Relaxed structures: P3221 SiO2(10-10) on R-3m MgB9N(0001)

2 cells of SiO2(10-10) on 2 of MgB9N(0001), with [0001] along [1-210]; the film is strained by +1.7% and −2.7% in the plane and +0.1% along its normal. The learned potential PET-MAD placed the film on the substrate, for up to three pairs of terminations. DFT then relaxed up to 6 Å on each side of the interface, with the rest of the substrate held and the rest of the film rigid, and the same atoms of each slab alone.

The slab of R-3m MgB9N(0001) alone (108 B, 12 Mg and 12 N atoms), relaxed in r2SCAN+rVV10:
132
Lattice="5.4759 0 0 0 9.4845 0 0 0 32" pbc="T T F"
Mg 5.45 0.011 6.716
Mg 2.712 4.754 6.716
B 2.739 0.655 6.825
B 1.937 2.05 6.824
B 3.545 2.05 6.812
B 0.001 5.397 6.825
B 0.807 6.793 6.812
B 4.675 6.793 6.824
B 0.871 2.66 7.965
B 4.604 2.657 7.963
B 0 4.17 7.964
B 1.866 7.399 7.963
B 3.608 7.402 7.965
B 2.738 8.912 7.964
N 0.001 0 8.781
N 2.739 4.742 8.781
B 0.001 1.488 9.052
B 1.45 3.998 9.052
B 4.028 3.998 9.05
B 2.739 6.231 9.052
B 1.29 8.74 9.05
B 4.188 8.74 9.052
B 2.738 0.099 9.664
B 1.456 2.321 9.664
B 4.023 2.322 9.664
B 0 4.841 9.664
B 1.285 7.064 9.664
B 4.194 7.063 9.664
N 2.739 1.581 10.012
N 0.001 6.323 10.012
B 0.001 2.143 10.714
B 0.884 3.672 10.714
B 4.594 3.671 10.714
B 2.739 6.886 10.714
B 1.856 8.414 10.714
B 3.622 8.414 10.714
B 0 1.006 11.963
B 1.867 4.239 11.963
B 3.609 4.239 11.963
B 2.738 5.748 11.963
B 0.871 8.981 11.963
B 4.604 8.981 11.963
Mg 2.738 1.581 12.104
Mg 0 6.323 12.104
Mg 0 3.162 13.266
Mg 2.738 7.904 13.266
B 0.871 0.503 13.407
B 4.604 0.503 13.407
B 2.738 3.736 13.407
B 1.867 5.245 13.407
B 3.609 5.245 13.407
B 0 8.478 13.407
B 1.853 1.07 14.662
B 3.623 1.07 14.662
B 2.738 2.603 14.662
B 0.885 5.812 14.662
B 4.591 5.812 14.662
B 0 7.345 14.662
N 0 3.162 15.351
N 2.738 7.904 15.351
B 1.283 2.421 15.691
B 4.193 2.421 15.691
B 0 4.643 15.691
B 1.455 7.163 15.691
B 4.021 7.163 15.691
B 2.738 9.385 15.691
B 1.283 0.741 16.334
B 4.193 0.741 16.334
B 2.738 3.26 16.334
B 1.455 5.483 16.334
B 4.021 5.483 16.334
B 0 8.003 16.334
N 0 0 16.674
N 2.738 4.742 16.674
B 2.738 0.559 17.363
B 1.853 2.092 17.363
B 3.623 2.092 17.363
B 0 5.301 17.363
B 0.885 6.834 17.363
B 4.591 6.834 17.363
B 0.871 2.658 18.617
B 4.604 2.658 18.617
B 0 4.168 18.617
B 1.867 7.401 18.617
B 3.609 7.401 18.617
B 2.738 8.91 18.617
Mg 0 0 18.759
Mg 2.738 4.742 18.759
Mg 2.738 1.581 19.92
Mg 0 6.323 19.92
B 0 2.155 20.062
B 0.871 3.665 20.062
B 4.604 3.665 20.062
B 2.738 6.898 20.062
B 1.867 8.407 20.062
B 3.609 8.407 20.062
B 0.005 1.023 21.315
B 1.856 4.229 21.321
B 3.623 4.229 21.325
B 2.736 5.76 21.313
B 0.884 8.979 21.306
B 4.596 8.98 21.299
N 2.738 1.582 22.024
N 5.471 6.322 21.996
B 4.024 0.845 22.349
B 1.283 5.585 22.334
B 4.186 5.583 22.346
B 0.001 7.804 22.314
B 1.456 0.834 22.363
B 2.745 3.066 22.373
B 4.015 8.647 22.943
B 0.004 1.673 22.976
B 1.285 3.9 23.001
B 4.197 3.905 23.006
B 2.726 6.43 22.988
B 1.449 8.634 22.97
N 0.005 3.155 23.299
N 2.733 7.908 23.272
B 4.596 0.509 24.046
B 1.837 5.268 24.037
B 3.639 5.28 24.028
B 5.465 8.443 24.001
B 0.887 0.479 24.066
B 2.751 3.741 24.08
B 0.541 5.58 25.021
B 5.145 7.161 24.982
B 1.939 1.102 25.244
B 3.567 1.149 25.24
B 2.723 2.521 25.221
Mg 5.475 2.677 25.338
Mg 3.013 8.393 25.266
B 4.554 5.825 25.461

The strained slab of P3221 SiO2(10-10) alone (60 O and 30 Si atoms), relaxed in r2SCAN+rVV10:
90
Lattice="5.4759 0 0 0 9.4845 0 0 0 35.84" pbc="T T F"
O 1.664 4.393 7.378
O 2.445 7.243 7.869
O 0.439 9.433 7.947
O 4.506 4.851 7.958
Si 0.477 4.086 8.307
O 5.317 2.479 8.418
Si 3.749 6.216 8.412
O 5.112 7.175 8.538
Si 1.064 7.918 8.498
Si 4.926 1.003 8.619
O 3.581 0.668 9.421
O 1.048 4.17 9.912
O 3.185 5.876 9.87
O 1.508 8.466 9.968
Si 2.399 4.711 10.637
Si 2.662 9.379 10.625
O 3.504 3.615 11.19
O 3.793 8.46 11.254
O 1.865 0.784 11.735
O 1.91 5.542 11.929
O 4.92 1.694 12.336
O 4.891 6.395 12.387
Si 4.262 3.173 12.565
Si 4.312 7.861 12.643
Si 0.662 0.773 12.901
Si 0.662 5.515 12.901
O 0.057 4.042 13.131
O 0.057 8.784 13.131
O 3.105 3.149 13.706
O 3.105 7.891 13.706
O 1.28 1.306 14.291
O 1.28 6.049 14.291
Si 2.478 2.226 14.868
Si 2.478 6.968 14.868
O 3.677 1.307 15.446
O 3.677 6.049 15.446
O 1.853 3.151 16.032
O 1.853 7.893 16.032
O 4.897 4.041 16.605
O 4.897 8.783 16.605
Si 4.294 0.773 16.835
Si 4.294 5.515 16.835
Si 0.662 3.144 17.126
Si 0.662 7.886 17.126
O 0.057 1.671 17.357
O 0.057 6.413 17.357
O 3.105 0.778 17.931
O 3.105 5.52 17.931
O 1.28 3.678 18.516
O 1.28 8.42 18.516
Si 2.478 4.597 19.094
Si 2.478 9.339 19.094
O 3.677 3.678 19.672
O 3.677 8.42 19.672
O 1.853 0.78 20.257
O 1.853 5.522 20.257
O 4.897 1.669 20.831
O 4.897 6.412 20.831
Si 4.294 3.144 21.061
Si 4.294 7.886 21.061
Si 0.662 0.773 21.352
Si 0.662 5.515 21.352
O 0.057 4.042 21.582
O 0.057 8.784 21.582
O 3.105 3.149 22.157
O 3.105 7.891 22.157
O 1.271 1.314 22.742
O 1.271 6.057 22.742
Si 2.463 2.239 23.319
Si 2.463 6.982 23.319
O 3.64 1.322 23.938
O 3.64 6.064 23.938
O 1.836 3.177 24.473
O 1.836 7.919 24.473
O 4.864 4.037 25.037
O 4.864 8.779 25.037
Si 4.289 0.776 25.302
Si 4.289 5.518 25.302
Si 0.639 3.16 25.559
Si 0.639 7.902 25.559
O 0.057 1.678 25.796
O 0.057 6.42 25.796
O 3.134 0.711 26.446
O 3.134 5.453 26.446
O 1.236 3.741 26.943
O 1.236 8.484 26.943
Si 2.615 4.346 27.505
Si 2.615 9.088 27.505
O 3.329 3.882 28.748
O 3.329 8.624 28.748

The interface (108 B, 12 Mg, 12 N, 60 O and 30 Si atoms), relaxed in r2SCAN+rVV10:
222
Lattice="5.4759 0 0 0 9.4845 0 0 0 53.76" pbc="T T F"
Mg 5.45 0.011 6.775
Mg 2.712 4.754 6.775
B 2.739 0.655 6.885
B 1.937 2.05 6.884
B 3.545 2.05 6.872
B 0.001 5.397 6.885
B 0.807 6.793 6.872
B 4.675 6.793 6.884
B 0.871 2.66 8.025
B 4.604 2.657 8.023
B 0 4.17 8.023
B 1.866 7.399 8.023
B 3.608 7.402 8.025
B 2.738 8.912 8.023
N 0.001 0 8.84
N 2.739 4.742 8.84
B 0.001 1.488 9.111
B 1.45 3.998 9.112
B 4.028 3.998 9.11
B 2.739 6.231 9.111
B 1.29 8.74 9.11
B 4.188 8.74 9.112
B 2.738 0.099 9.724
B 1.456 2.321 9.723
B 4.023 2.322 9.723
B 0 4.841 9.724
B 1.285 7.064 9.723
B 4.194 7.063 9.723
N 2.739 1.581 10.071
N 0.001 6.323 10.071
B 0.001 2.143 10.774
B 0.884 3.672 10.774
B 4.594 3.671 10.773
B 2.739 6.886 10.774
B 1.856 8.414 10.773
B 3.622 8.414 10.774
B 0 1.006 12.023
B 1.867 4.239 12.023
B 3.609 4.239 12.023
B 2.738 5.748 12.023
B 0.871 8.981 12.023
B 4.604 8.981 12.023
Mg 2.738 1.581 12.164
Mg 0 6.323 12.164
Mg 0 3.162 13.325
Mg 2.738 7.904 13.325
B 0.871 0.503 13.467
B 4.604 0.503 13.467
B 2.738 3.736 13.467
B 1.867 5.245 13.467
B 3.609 5.245 13.467
B 0 8.478 13.467
B 1.853 1.07 14.721
B 3.623 1.07 14.721
B 2.738 2.603 14.721
B 0.885 5.812 14.721
B 4.591 5.812 14.721
B 0 7.345 14.721
N 0 3.162 15.411
N 2.738 7.904 15.411
B 1.283 2.421 15.751
B 4.193 2.421 15.751
B 0 4.643 15.751
B 1.455 7.163 15.751
B 4.021 7.163 15.751
B 2.738 9.385 15.751
B 1.283 0.741 16.393
B 4.193 0.741 16.393
B 2.738 3.26 16.393
B 1.455 5.483 16.393
B 4.021 5.483 16.393
B 0 8.003 16.393
N 0 0 16.733
N 2.738 4.742 16.733
B 2.738 0.559 17.422
B 1.853 2.092 17.422
B 3.623 2.092 17.422
B 0 5.301 17.422
B 0.885 6.834 17.422
B 4.591 6.834 17.422
B 0.871 2.658 18.677
B 4.604 2.658 18.677
B 0 4.168 18.677
B 1.867 7.401 18.677
B 3.609 7.401 18.677
B 2.738 8.91 18.677
Mg 0 0 18.819
Mg 2.738 4.742 18.819
Mg 2.738 1.581 19.98
Mg 0 6.323 19.98
B 0 2.155 20.121
B 0.871 3.665 20.121
B 4.604 3.665 20.121
B 2.738 6.898 20.121
B 1.867 8.407 20.121
B 3.609 8.407 20.121
B 0.002 1.016 21.361
B 1.851 4.238 21.396
B 3.623 4.233 21.388
B 2.749 5.764 21.387
B 0.886 8.975 21.359
B 4.594 8.973 21.358
N 2.734 1.589 22.065
N 0.014 6.317 22.055
B 1.453 0.836 22.392
B 4.012 0.846 22.398
B 2.73 3.071 22.438
B 1.303 5.596 22.424
B 4.207 5.58 22.413
B 0.013 7.798 22.369
B 0.004 1.682 23.002
B 1.461 8.633 23.023
B 4.024 8.622 23.01
B 1.271 3.931 23.083
B 4.191 3.895 23.062
B 2.768 6.426 23.076
N 5.472 3.151 23.343
N 2.751 7.912 23.351
B 5.466 8.422 24.014
B 0.872 0.497 24.05
B 4.581 0.471 24.081
B 3.705 5.245 24.128
B 1.847 5.317 24.134
B 2.697 3.736 24.154
B 3.382 1.008 25.145
B 2.521 2.431 25.197
Mg 5.391 2.568 25.334
B 5.02 5.402 25.278
B 0.254 7.546 25.433
B 1.751 0.979 25.546
B 1.157 6.187 25.511
Mg 2.96 8.128 25.473
O 5.15 4.317 26.26
O 5.236 8.296 26.596
Si 0.862 9.466 27.029
Si 0.998 5.082 27.086
O 2.023 3.924 27.648
O 2.139 8.592 27.663
O 0.128 0.886 28.175
O 0.297 5.73 28.411
O 3.233 1.866 28.793
O 3.285 6.589 28.862
Si 2.642 3.356 29.029
Si 2.661 8.054 29.103
Si 4.465 0.956 29.332
Si 4.52 5.686 29.408
O 3.911 4.205 29.565
O 3.855 8.985 29.663
O 1.468 3.371 30.142
O 1.408 8.058 30.122
O 5.127 1.528 30.685
O 5.059 6.221 30.832
Si 0.832 2.447 31.3
Si 0.808 7.158 31.323
O 2.023 1.52 31.883
O 2.031 6.262 31.882
O 0.203 3.366 32.471
O 0.203 8.108 32.471
O 3.247 4.256 33.044
O 3.247 8.998 33.044
Si 2.644 0.988 33.274
Si 2.644 5.731 33.274
Si 4.488 3.36 33.565
Si 4.488 8.102 33.565
O 3.882 1.886 33.796
O 3.882 6.629 33.796
O 1.455 0.994 34.37
O 1.455 5.736 34.37
O 5.106 3.893 34.955
O 5.106 8.635 34.955
Si 0.828 0.07 35.533
Si 0.828 4.812 35.533
O 2.026 3.893 36.11
O 2.026 8.636 36.11
O 0.203 0.995 36.696
O 0.203 5.737 36.696
O 3.247 1.885 37.27
O 3.247 6.627 37.27
Si 2.644 3.36 37.499
Si 2.644 8.102 37.499
Si 4.488 0.989 37.791
Si 4.488 5.731 37.791
O 3.882 4.258 38.021
O 3.882 9 38.021
O 1.455 3.365 38.596
O 1.455 8.107 38.596
O 5.106 1.522 39.18
O 5.106 6.264 39.18
Si 0.828 2.441 39.758
Si 0.828 7.184 39.758
O 2.026 1.522 40.336
O 2.026 6.264 40.336
O 0.203 3.366 40.922
O 0.203 8.108 40.922
O 3.247 4.256 41.495
O 3.247 8.998 41.495
Si 2.644 0.988 41.725
Si 2.644 5.731 41.725
Si 4.495 3.357 42.016
Si 4.495 8.099 42.016
O 3.88 1.885 42.262
O 3.88 6.628 42.262
O 1.425 1.026 42.8
O 1.425 5.768 42.8
O 5.169 3.855 43.391
O 5.169 8.597 43.391
Si 0.833 0.089 43.979
Si 0.833 4.831 43.979
O 2.109 4.162 44.671
O 2.109 8.904 44.671
O 0.054 0.979 45.105
O 0.054 5.721 45.105
O 3.761 2.724 45.892
O 3.761 7.466 45.892
Si 4.306 1.284 46.031
Si 4.306 6.026 46.031
Si 2.453 3.701 46.235
Si 2.453 8.443 46.235
O 3.414 0.252 46.794
O 3.414 4.994 46.794
O 1.265 3.172 47.045
O 1.265 7.914 47.045

The strained slab of P3221 SiO2(10-10) alone (60 O and 30 Si atoms), relaxed in r2SCAN+rVV10:
90
Lattice="5.4759 0 0 0 9.4845 0 0 0 34.56" pbc="T T F"
O 5.248 3.991 6.996
O 4.977 8.276 7.539
Si 0.644 4.535 8.099
Si 0.525 9.095 8.288
O 2.07 3.965 8.579
O 2.052 8.706 8.593
O 0.174 0.939 9.147
O 0.225 5.671 9.173
O 3.233 1.908 9.763
O 3.256 6.638 9.765
Si 2.662 3.397 9.967
Si 2.683 8.122 9.964
Si 4.47 1.015 10.269
Si 4.5 5.743 10.258
O 3.913 4.262 10.508
O 3.897 9.017 10.54
O 1.456 8.13 11.037
O 1.458 3.409 11.054
O 5.123 1.559 11.635
O 5.123 6.289 11.641
Si 0.841 2.477 12.218
Si 0.839 7.214 12.217
O 2.036 1.553 12.798
O 2.038 6.297 12.799
O 0.206 3.389 13.385
O 0.206 8.131 13.385
O 3.25 4.279 13.959
O 3.25 9.021 13.959
Si 2.646 1.011 14.189
Si 2.646 5.753 14.189
Si 4.491 3.382 14.48
Si 4.491 8.125 14.48
O 3.885 1.909 14.71
O 3.885 6.651 14.71
O 1.458 1.016 15.285
O 1.458 5.758 15.285
O 5.108 3.916 15.87
O 5.108 8.658 15.87
Si 0.831 0.093 16.447
Si 0.831 4.835 16.447
O 2.029 3.916 17.025
O 2.029 8.658 17.025
O 0.206 1.018 17.611
O 0.206 5.76 17.611
O 3.25 1.908 18.184
O 3.25 6.65 18.184
Si 2.646 3.382 18.414
Si 2.646 8.124 18.414
Si 4.491 1.011 18.705
Si 4.491 5.754 18.705
O 3.885 4.28 18.936
O 3.885 9.022 18.936
O 1.458 3.387 19.51
O 1.458 8.13 19.51
O 5.108 1.545 20.095
O 5.108 6.287 20.095
Si 0.831 2.464 20.673
Si 0.831 7.206 20.673
O 2.029 1.545 21.251
O 2.029 6.287 21.251
O 0.206 3.389 21.836
O 0.206 8.131 21.836
O 3.25 4.279 22.41
O 3.25 9.021 22.41
Si 2.646 1.011 22.64
Si 2.646 5.753 22.64
Si 4.498 3.379 22.931
Si 4.498 8.121 22.931
O 3.883 1.908 23.177
O 3.883 6.65 23.177
O 1.428 1.048 23.715
O 1.428 5.791 23.715
O 5.172 3.877 24.306
O 5.172 8.62 24.306
Si 0.836 0.112 24.894
Si 0.836 4.854 24.894
O 2.112 4.185 25.585
O 2.112 8.927 25.585
O 0.056 1.001 26.02
O 0.056 5.743 26.02
O 3.764 2.747 26.806
O 3.764 7.489 26.806
Si 4.309 1.307 26.945
Si 4.309 6.049 26.945
Si 2.455 3.723 27.15
Si 2.455 8.465 27.15
O 3.417 0.274 27.709
O 3.417 5.016 27.709
O 1.268 3.195 27.96
O 1.268 7.937 27.96
